Relaxed structures from a DFT study of interstitial O in amorphous In-Ga-Zn oxide (In:Ga:Zn = 1:4:1)

They can include metastable forms and reference structures, such as a clean host or a free molecule. Learned potentials proposed many of the starting structures, and made any amorphous part.

A periodic cell (Ga48In12O103Zn12, charge -1, net moment 1 μB), relaxed in r2SCAN:
175
Lattice="12.8 0 0 0 12.8 0 0 0 12.8" pbc="T T T"
O 8.487 0.051 0.018
O 7.42 4.615 0.21
O 5.383 0.118 0.277
Zn 11.983 5.676 0.268
O 11.129 10.787 0.289
O 0.041 3.893 0.371
O 4.873 3.903 0.431
O 2.724 5.962 0.393
O 8.415 9.977 0.442
O 11.716 1.295 0.599
Ga 5.327 2.004 0.583
O 9.533 3.014 0.627
In 6.938 11.479 0.649
Ga 1.339 10.823 0.778
Zn 1.706 7.589 0.966
Ga 2.658 0.789 1.174
O 10.321 5.581 1.172
Zn 8.712 1.402 1.306
O 10.82 8.406 1.266
Zn 1.471 4.642 1.374
O 7.941 6.891 1.483
Ga 4.276 8.835 1.503
Ga 9.863 10.023 1.615
O 2.794 11.793 1.596
O 6.8 2.201 1.739
In 4.256 5.401 1.795
O 0.366 6.397 1.803
O 5.658 10.06 1.828
O 5.116 7.255 1.892
Ga 7.088 4.095 1.981
Ga 9.658 7.166 2.041
O 4.069 1.635 2.057
O 1.457 1.822 2.127
Ga 10.093 4.017 2.069
Ga 12.439 1.788 2.222
O 2.552 8.889 2.175
Zn 6.847 8.05 2.501
O 0.493 11.169 2.456
O 7.139 12.142 2.645
O 2.661 4.412 2.917
O 8.849 8.875 2.942
O 10.097 11.366 2.909
O 11.55 3.269 2.97
O 9.354 1.242 3.135
O 8.559 4.149 3.097
O 5.713 4.614 3.113
In 5.696 0.956 3.274
Ga 2.121 11.577 3.339
Ga 12.407 6.969 3.379
Ga 11.808 11.492 3.54
O 12.084 0.624 3.649
Ga 6.089 10.671 3.623
O 10.569 6.606 3.657
O 0.137 8.659 3.81
In 2.679 2.402 3.904
Ga 8.498 12.508 3.956
Ga 2.028 8.691 4.148
O 6.165 8.86 4.137
O 4.978 12.022 4.234
O 3.212 7.294 4.42
O 2.86 10.32 4.414
O 2.209 0.224 4.538
Ga 10.637 1.34 4.492
Zn 8.307 2.891 4.545
Zn 12.393 4.128 4.486
Zn 2.341 5.572 4.551
O 7.276 1.181 4.668
O 4.683 2.381 4.66
O 0.412 5.873 4.667
Ga 8.87 9.435 4.684
O 7.71 10.932 4.841
Ga 5.263 4.281 4.908
O 1.04 2.969 5.083
O 12.7 11.216 5.127
O 10.571 9.884 5.2
Ga 9.959 6.702 5.419
In 4.997 7.801 5.428
O 9.738 0.007 5.497
O 10.124 2.769 5.468
O 5.981 5.97 5.637
Ga 12.295 9.242 5.641
O 8.524 7.84 5.669
O 6.822 3.574 5.822
O 3.579 4.589 5.756
In 3.768 11.549 5.928
Ga 0.913 12.586 5.862
O 1.246 8.711 6.045
O 9.183 5.184 6.142
O 11.466 7.429 6.195
In 6.029 1.596 6.342
O 5.347 10.222 6.441
O 12.002 4.432 6.535
Ga 7.37 5.212 6.572
O 0.016 1.006 6.845
Ga 0.369 2.829 6.846
Ga 12.681 6.185 6.841
Zn 10.391 11.064 6.795
Ga 7.024 11.043 6.857
O 4.372 0.456 6.998
O 1.928 11.544 7.023
Ga 10.164 3.727 7.09
O 7.321 0.032 7.155
Ga 9.046 0.688 7.18
O 1.711 6.247 7.234
O 3.946 8.148 7.201
O 8.608 10.094 7.201
Ga 2.97 4.867 7.481
Ga 2.165 8.058 7.465
Ga 8.141 8.35 7.47
O 11.985 9.991 7.553
O 8.764 2.426 7.821
O 1.762 3.46 7.931
O 6.444 7.848 7.898
O 10.273 12.52 8.113
Ga 5.182 9.225 8.18
O 11.629 2.664 8.309
Ga 0.807 10.711 8.302
O 5.831 2.272 8.398
O 7.358 5.332 8.411
O 12.382 6.946 8.63
O 9.329 7.545 8.585
O 6.387 10.6 8.646
Ga 4.448 1.016 8.725
O 10.163 4.823 8.653
O 1.846 9.283 8.839
O 3.985 5.345 8.888
In 11.874 0.683 9.021
Zn 5.69 6.223 8.963
In 11.136 8.588 8.959
Ga 7.476 2.327 9.263
Ga 8.859 5.908 9.36
O 0.561 12.14 9.402
O 2.956 1.655 9.598
Ga 11.438 3.978 9.603
Ga 1.518 3.153 9.764
O 7.803 0.629 9.943
O 4.517 8.783 9.861
O 0.296 4.635 9.983
Ga 6.737 11.79 9.954
O 5.049 12.679 10.025
Ga 0.427 6.479 10.192
O 12.671 9.483 10.201
O 2.108 7.111 10.513
O 8.421 11.073 10.54
O 0.351 1.931 10.635
O 7.733 3.475 10.673
O 10.226 8.882 10.872
In 2.564 9.158 10.881
Zn 1.639 12.713 10.885
O 10.873 0.24 10.976
O 5.591 5.756 11.023
O 2.65 3.836 11.093
In 3.499 5.747 11.146
Ga 9.079 12.723 11.093
Ga 3.672 2.348 11.172
O 10.732 3.407 11.177
O 9.008 5.808 11.178
O 7.231 8.253 11.342
O 5.465 2.355 11.429
Ga 5.561 9.004 11.351
O 2.894 11.177 11.352
Ga 8.627 9.505 11.461
O 5.932 10.835 11.587
Ga 6.16 4.115 11.691
O 12.263 6.898 11.676
Ga 4.429 12.101 11.701
Ga 9.068 4.048 11.929
Ga 12.139 2.596 12.097
O 2.988 0.966 12.186
In 11.828 8.894 12.235
Zn 7.681 6.645 12.407
O 4.106 8.685 12.443
Ga 11.682 12.41 12.536
O 0.694 12.221 12.554
O 1.131 9.208 12.697

A periodic cell (Ga48In12O103Zn12, charge -1, net moment 1 μB), relaxed in HSE06:
175
Lattice="12.8 0 0 0 12.8 0 0 0 12.8" pbc="T T T"
O 8.464 0.061 0.011
O 7.427 4.61 0.208
O 5.372 0.108 0.273
Zn 11.978 5.685 0.281
O 11.138 10.793 0.301
O 0.048 3.902 0.361
O 2.745 5.962 0.389
O 8.421 10.007 0.448
O 4.904 3.904 0.463
O 11.74 1.296 0.583
Ga 5.319 1.992 0.587
O 9.532 3.013 0.617
In 6.932 11.486 0.658
Ga 1.323 10.81 0.794
Zn 1.713 7.597 0.956
Ga 2.654 0.782 1.166
O 10.323 5.59 1.194
Zn 8.694 1.41 1.304
O 10.81 8.416 1.274
Zn 1.478 4.665 1.361
O 7.948 6.911 1.481
Ga 4.279 8.837 1.502
Ga 9.86 10.03 1.624
O 2.778 11.791 1.592
O 6.784 2.191 1.743
In 4.261 5.401 1.794
O 0.371 6.412 1.798
O 5.669 10.05 1.836
O 5.103 7.255 1.901
Ga 7.065 4.08 1.971
O 4.066 1.617 2.052
O 1.457 1.81 2.127
Ga 10.08 4.017 2.059
Ga 9.656 7.176 2.056
Ga 12.439 1.794 2.213
O 2.559 8.894 2.173
Zn 6.838 8.057 2.504
O 0.497 11.161 2.473
O 7.121 12.146 2.651
O 2.67 4.409 2.906
O 10.105 11.35 2.928
O 11.543 3.269 2.953
O 8.842 8.879 2.952
O 9.333 1.23 3.135
O 8.544 4.129 3.076
O 5.71 4.619 3.117
In 5.681 0.951 3.281
Ga 2.129 11.583 3.337
Ga 12.412 6.965 3.381
Ga 11.813 11.503 3.544
O 12.065 0.632 3.632
Ga 6.084 10.667 3.631
O 10.572 6.623 3.665
O 0.144 8.648 3.827
In 2.673 2.403 3.891
Ga 8.475 12.51 3.964
Ga 2.028 8.703 4.152
O 6.137 8.858 4.151
O 4.968 12.017 4.229
O 3.197 7.299 4.424
O 2.852 10.331 4.418
O 2.198 0.227 4.53
Ga 10.618 1.334 4.478
Zn 8.303 2.891 4.543
Zn 12.39 4.116 4.486
Zn 2.336 5.568 4.537
O 0.409 5.855 4.644
O 7.255 1.184 4.665
O 4.667 2.384 4.654
Ga 8.875 9.438 4.69
O 7.706 10.927 4.834
Ga 5.257 4.278 4.907
O 1.051 2.97 5.079
O 12.672 11.233 5.146
O 10.573 9.86 5.22
Ga 9.966 6.704 5.424
In 4.983 7.77 5.415
O 9.723 0.016 5.492
O 10.134 2.772 5.456
O 5.984 5.964 5.638
Ga 12.296 9.23 5.649
O 8.535 7.84 5.674
O 6.813 3.571 5.82
O 3.582 4.609 5.759
In 3.772 11.551 5.928
Ga 0.917 12.586 5.859
O 9.188 5.183 6.139
O 1.252 8.738 6.054
O 11.481 7.41 6.198
In 6.028 1.596 6.339
O 12.015 4.428 6.549
O 5.346 10.256 6.464
Ga 7.375 5.204 6.563
O 0.045 1.014 6.85
Ga 0.386 2.829 6.841
Zn 10.403 11.054 6.8
Ga 12.674 6.178 6.883
Ga 7.024 11.049 6.869
O 4.381 0.459 6.991
O 1.936 11.545 7.012
O 7.326 0.036 7.144
Ga 10.172 3.717 7.085
Ga 9.05 0.683 7.179
O 1.702 6.269 7.241
O 3.955 8.165 7.181
O 8.601 10.093 7.19
Ga 2.96 4.885 7.475
Ga 2.177 8.079 7.464
Ga 8.143 8.351 7.467
O 11.986 9.973 7.574
O 8.772 2.42 7.815
O 1.76 3.477 7.932
O 6.453 7.851 7.904
O 10.291 12.528 8.097
Ga 5.196 9.224 8.174
O 11.627 2.651 8.307
Ga 0.821 10.704 8.287
O 5.844 2.261 8.389
O 7.368 5.338 8.398
O 10.17 4.813 8.646
O 9.333 7.548 8.581
Ga 4.458 1.014 8.717
O 12.372 6.954 8.659
O 6.403 10.596 8.655
O 3.971 5.365 8.878
O 1.84 9.279 8.851
In 11.881 0.678 9.016
Zn 5.694 6.205 8.964
In 11.127 8.586 8.98
Ga 7.484 2.315 9.256
Ga 8.871 5.905 9.343
O 0.565 12.141 9.379
O 2.971 1.665 9.581
Ga 11.44 3.961 9.598
Ga 1.516 3.159 9.76
O 7.82 0.622 9.934
O 4.535 8.79 9.859
O 0.29 4.638 9.98
Ga 6.749 11.788 9.954
O 5.067 12.687 10.019
Ga 0.425 6.476 10.211
O 12.608 9.54 10.235
O 2.104 7.111 10.54
O 8.427 11.075 10.547
O 0.346 1.946 10.623
O 7.719 3.452 10.676
O 10.22 8.884 10.887
In 2.598 9.155 10.87
Zn 1.64 12.668 10.881
O 10.873 0.227 10.973
O 5.568 5.727 11.018
O 2.656 3.832 11.083
In 3.491 5.738 11.137
Ga 9.081 12.72 11.101
Ga 3.66 2.334 11.163
O 10.734 3.405 11.173
O 9.001 5.785 11.159
O 2.92 11.172 11.317
O 7.236 8.261 11.366
Ga 5.574 9.012 11.35
O 5.442 2.36 11.452
Ga 8.627 9.513 11.473
O 5.945 10.84 11.587
Ga 6.156 4.109 11.704
O 12.263 6.911 11.686
Ga 4.443 12.097 11.685
Ga 9.059 4.029 11.911
Ga 12.147 2.607 12.091
O 2.978 0.963 12.181
In 11.813 8.894 12.255
Zn 7.714 6.641 12.41
O 4.12 8.701 12.442
Ga 11.69 12.409 12.528
O 0.697 12.199 12.55
O 1.129 9.214 12.686

A periodic cell (Ga48In12O103Zn12, charge -2), relaxed in r2SCAN:
175
Lattice="12.8 0 0 0 12.8 0 0 0 12.8" pbc="T T T"
O 1.059 9.207 0.061
O 5.317 0.051 0.203
O 7.384 4.592 0.224
Zn 11.994 5.652 0.291
O 11.057 10.81 0.277
O 4.821 3.834 0.443
O 0.038 3.866 0.399
O 2.696 5.943 0.411
O 8.369 9.977 0.454
O 11.69 1.296 0.617
Ga 5.282 1.937 0.571
O 9.502 3.013 0.629
In 6.886 11.459 0.601
Ga 1.186 10.84 0.881
Zn 1.679 7.563 1.022
Ga 2.618 0.747 1.211
O 10.326 5.556 1.177
O 10.832 8.418 1.246
Zn 8.684 1.392 1.282
Zn 1.475 4.603 1.401
Ga 4.269 8.821 1.373
O 7.984 6.836 1.548
Ga 9.846 10.038 1.588
O 6.769 2.166 1.713
O 5.178 7.243 1.659
O 5.583 10.099 1.745
O 2.635 11.776 1.699
In 4.267 5.397 1.768
O 0.371 6.348 1.841
Ga 7.079 4.055 1.984
Ga 9.712 7.164 2.043
O 4.056 1.576 2.056
Ga 10.079 3.999 2.079
O 1.431 1.819 2.162
O 2.622 8.8 2.197
Ga 12.415 1.74 2.258
Zn 6.853 8.009 2.468
O 0.308 11.156 2.512
O 7.109 12.147 2.608
O 2.682 4.407 2.937
O 8.921 8.878 2.91
O 9.994 11.397 2.914
O 11.522 3.235 3.011
O 9.33 1.267 3.107
O 8.543 4.13 3.106
O 5.701 4.593 3.093
In 5.692 0.969 3.287
Ga 12.478 6.961 3.426
Ga 1.896 11.578 3.455
O 10.644 6.557 3.645
Ga 6.062 10.686 3.551
O 12.029 0.602 3.698
Ga 11.672 11.437 3.712
O 0.25 8.639 3.834
In 2.67 2.407 3.925
Ga 8.492 12.523 3.908
O 6.162 8.884 4.021
Ga 2.162 8.668 4.144
O 5.013 12.04 4.244
O 3.347 7.279 4.423
O 2.855 10.358 4.397
Ga 10.593 1.41 4.473
Zn 12.419 4.147 4.48
O 2.207 0.276 4.568
Zn 8.267 2.949 4.607
Zn 2.422 5.596 4.576
Ga 9.014 9.548 4.597
O 7.278 1.212 4.67
O 4.689 2.398 4.654
O 0.491 5.859 4.698
O 7.735 10.937 4.8
Ga 5.278 4.277 4.911
O 1.018 2.959 5.112
O 10.759 10.053 5.069
O 0.1 11.254 5.12
Ga 10.033 6.687 5.396
In 5.17 7.816 5.444
O 9.744 0.039 5.484
O 10.083 2.813 5.493
O 6.05 5.944 5.507
O 8.736 7.956 5.554
Ga 12.433 9.254 5.656
O 3.606 4.581 5.801
O 6.816 3.594 5.907
In 3.778 11.579 5.91
Ga 0.956 12.681 5.939
O 11.547 7.471 6.13
O 1.363 8.716 6.067
O 9.153 5.255 6.194
In 6.034 1.604 6.361
O 5.348 10.274 6.401
O 11.974 4.487 6.539
Ga 7.324 5.289 6.64
Ga 7.064 11.033 6.782
Zn 10.499 11.112 6.822
O 0.01 1.054 6.917
Ga 0.328 2.886 6.874
Ga 12.716 6.224 6.866
O 4.353 0.508 6.984
O 7.321 0.022 7.143
Ga 10.129 3.76 7.122
O 8.741 10.198 7.119
O 1.99 11.65 7.069
Ga 9.043 0.692 7.172
O 4.047 8.045 7.172
O 1.738 6.274 7.29
O 6.587 7.983 7.309
Ga 8.321 8.433 7.333
Ga 2.978 4.873 7.518
Ga 2.285 8.074 7.493
O 12.078 10.004 7.564
O 8.741 2.424 7.839
O 1.737 3.479 7.949
Ga 5.309 9.136 8.076
O 10.294 12.562 8.116
O 11.584 2.716 8.319
Ga 0.936 10.712 8.322
O 5.82 2.265 8.42
O 7.266 5.551 8.47
O 12.326 6.938 8.627
O 9.382 7.631 8.563
O 6.478 10.509 8.595
Ga 4.421 1.026 8.728
O 10.075 4.84 8.693
O 2.186 9.422 8.759
In 11.887 0.715 9.04
O 3.975 5.266 8.954
In 11.231 8.675 9.081
Zn 5.586 6.345 9.16
Ga 7.458 2.295 9.283
Ga 8.84 6.031 9.377
O 0.529 12.11 9.427
O 2.936 1.655 9.618
Ga 11.393 4.029 9.621
O 4.966 8.228 9.675
Ga 1.485 3.176 9.779
O 7.782 0.583 9.917
Ga 6.728 11.729 9.901
O 0.263 4.655 9.99
O 5.035 12.61 9.953
Ga 0.391 6.513 10.193
O 0.014 9.315 10.343
O 2.094 7.118 10.458
O 0.313 1.935 10.632
O 8.395 11.039 10.555
O 7.694 3.435 10.7
O 10.152 8.822 10.9
In 2.151 9.199 10.908
Zn 1.606 12.712 10.908
O 10.834 0.262 10.978
O 2.59 3.83 11.135
O 5.531 5.714 11.144
Ga 9.05 12.695 11.082
Ga 3.609 2.339 11.216
O 10.714 3.422 11.195
In 3.441 5.751 11.167
O 8.963 5.81 11.19
Ga 5.508 8.879 11.288
O 2.843 11.163 11.267
O 5.413 2.306 11.423
O 7.21 8.202 11.446
Ga 8.579 9.463 11.485
O 5.875 10.732 11.493
Ga 4.406 12.002 11.617
Ga 6.111 4.062 11.719
O 12.262 6.867 11.711
Ga 9.038 4.05 11.924
Ga 12.115 2.598 12.112
O 2.898 0.969 12.221
In 11.798 8.907 12.197
O 3.976 8.697 12.298
Zn 7.638 6.603 12.477
Ga 11.63 12.422 12.537
O 0.635 12.193 12.558
O 8.427 0.051 12.792

A periodic cell (Ga48In12O103Zn12, charge -2), relaxed in HSE06:
175
Lattice="12.8 0 0 0 12.8 0 0 0 12.8" pbc="T T T"
O 1.054 9.213 0.077
O 5.305 0.036 0.191
O 7.391 4.586 0.219
Zn 11.987 5.653 0.31
O 11.087 10.814 0.306
O 0.043 3.867 0.394
O 2.712 5.94 0.414
O 4.856 3.834 0.474
O 8.384 10.013 0.455
O 11.711 1.297 0.601
Ga 5.277 1.921 0.57
O 9.503 3.012 0.614
In 6.88 11.463 0.607
Ga 1.156 10.838 0.904
Zn 1.691 7.569 1.031
Ga 2.615 0.751 1.196
O 10.325 5.561 1.203
O 10.821 8.424 1.248
Zn 8.666 1.4 1.274
Zn 1.48 4.623 1.393
Ga 4.276 8.819 1.372
O 7.989 6.85 1.549
Ga 9.85 10.044 1.597
O 6.755 2.153 1.712
O 5.162 7.237 1.679
O 5.599 10.086 1.747
O 2.627 11.781 1.68
In 4.272 5.391 1.769
O 0.375 6.36 1.841
O 4.057 1.559 2.045
Ga 7.053 4.039 1.972
Ga 10.063 3.994 2.069
Ga 9.709 7.173 2.056
Ga 12.416 1.749 2.247
O 1.433 1.811 2.163
O 2.637 8.803 2.207
Zn 6.84 8.009 2.468
O 0.333 11.157 2.556
O 7.098 12.147 2.61
O 2.689 4.404 2.932
O 8.917 8.883 2.912
O 10.006 11.385 2.935
O 11.512 3.234 2.997
O 9.313 1.255 3.098
O 8.524 4.106 3.084
O 5.7 4.597 3.099
In 5.679 0.963 3.291
Ga 12.481 6.958 3.43
Ga 1.944 11.602 3.437
Ga 6.064 10.681 3.554
O 12.016 0.615 3.68
O 10.646 6.576 3.653
Ga 11.68 11.453 3.729
O 0.255 8.63 3.848
In 2.664 2.413 3.919
Ga 8.483 12.519 3.907
O 6.145 8.883 4.029
Ga 2.159 8.683 4.151
O 4.997 12.032 4.224
Ga 10.576 1.411 4.449
O 3.334 7.296 4.45
O 2.839 10.375 4.413
Zn 12.418 4.135 4.479
O 2.198 0.284 4.563
O 4.674 2.399 4.644
Zn 8.259 2.949 4.604
Zn 2.421 5.602 4.567
Ga 9.016 9.546 4.596
O 7.259 1.214 4.662
O 0.488 5.841 4.676
O 7.736 10.934 4.792
Ga 5.27 4.275 4.911
O 1.022 2.953 5.109
O 10.755 10.026 5.078
O 0.031 11.283 5.185
Ga 10.039 6.688 5.4
In 5.17 7.806 5.445
O 9.734 0.051 5.468
O 10.085 2.812 5.482
O 6.042 5.939 5.516
O 8.75 7.957 5.56
Ga 12.422 9.244 5.663
O 3.603 4.59 5.803
O 6.806 3.593 5.904
In 3.792 11.579 5.912
Ga 0.967 12.68 5.942
O 11.559 7.452 6.135
O 1.358 8.747 6.073
O 9.155 5.253 6.189
In 6.038 1.604 6.356
O 5.359 10.305 6.41
O 11.985 4.481 6.549
Ga 7.326 5.286 6.632
Ga 7.072 11.041 6.782
Zn 10.516 11.101 6.82
O 0.063 1.062 6.946
Ga 0.344 2.887 6.872
Ga 12.705 6.215 6.902
O 4.367 0.509 6.974
O 7.332 0.029 7.127
Ga 10.135 3.751 7.115
O 8.741 10.204 7.111
O 2.007 11.644 7.062
Ga 9.053 0.691 7.16
O 4.05 8.088 7.161
O 1.731 6.293 7.285
O 6.597 8.003 7.283
Ga 8.33 8.441 7.33
Ga 2.969 4.889 7.513
Ga 2.289 8.09 7.478
O 12.074 9.984 7.591
O 8.748 2.418 7.831
O 1.731 3.502 7.955
Ga 5.332 9.14 8.07
O 10.319 12.575 8.088
O 11.58 2.707 8.314
Ga 0.941 10.71 8.301
O 5.832 2.253 8.412
O 7.273 5.57 8.456
O 9.385 7.643 8.57
O 6.489 10.516 8.593
Ga 4.431 1.02 8.718
O 10.08 4.833 8.683
O 12.316 6.934 8.651
O 2.154 9.404 8.77
O 3.955 5.291 8.947
In 11.898 0.712 9.031
In 11.238 8.674 9.108
Zn 5.584 6.331 9.173
Ga 7.466 2.282 9.273
Ga 8.851 6.031 9.359
O 0.525 12.098 9.416
O 2.949 1.663 9.594
Ga 11.393 4.015 9.613
O 5.005 8.229 9.667
Ga 1.48 3.186 9.777
O 7.792 0.576 9.908
Ga 6.736 11.726 9.9
O 5.047 12.611 9.947
O 0.253 4.657 9.993
Ga 0.379 6.515 10.217
O 0.007 9.293 10.378
O 2.079 7.116 10.502
O 0.306 1.947 10.617
O 8.397 11.039 10.559
O 7.68 3.415 10.698
O 10.154 8.841 10.911
In 2.128 9.199 10.917
Zn 1.605 12.675 10.907
O 10.832 0.243 10.973
O 2.598 3.823 11.124
O 5.502 5.687 11.14
Ga 9.047 12.692 11.084
Ga 3.599 2.323 11.197
O 10.713 3.415 11.185
In 3.428 5.742 11.165
O 8.956 5.788 11.168
O 2.858 11.149 11.236
Ga 5.514 8.877 11.287
O 5.393 2.311 11.443
O 7.215 8.21 11.478
Ga 8.578 9.472 11.495
O 5.884 10.729 11.487
Ga 4.416 11.984 11.6
Ga 6.107 4.058 11.731
O 12.24 6.863 11.723
Ga 9.029 4.032 11.903
Ga 12.119 2.607 12.104
O 2.883 0.972 12.21
In 11.791 8.899 12.214
O 3.987 8.709 12.3
Zn 7.677 6.599 12.479
Ga 11.634 12.421 12.529
O 0.634 12.179 12.56
O 8.406 0.059 12.782
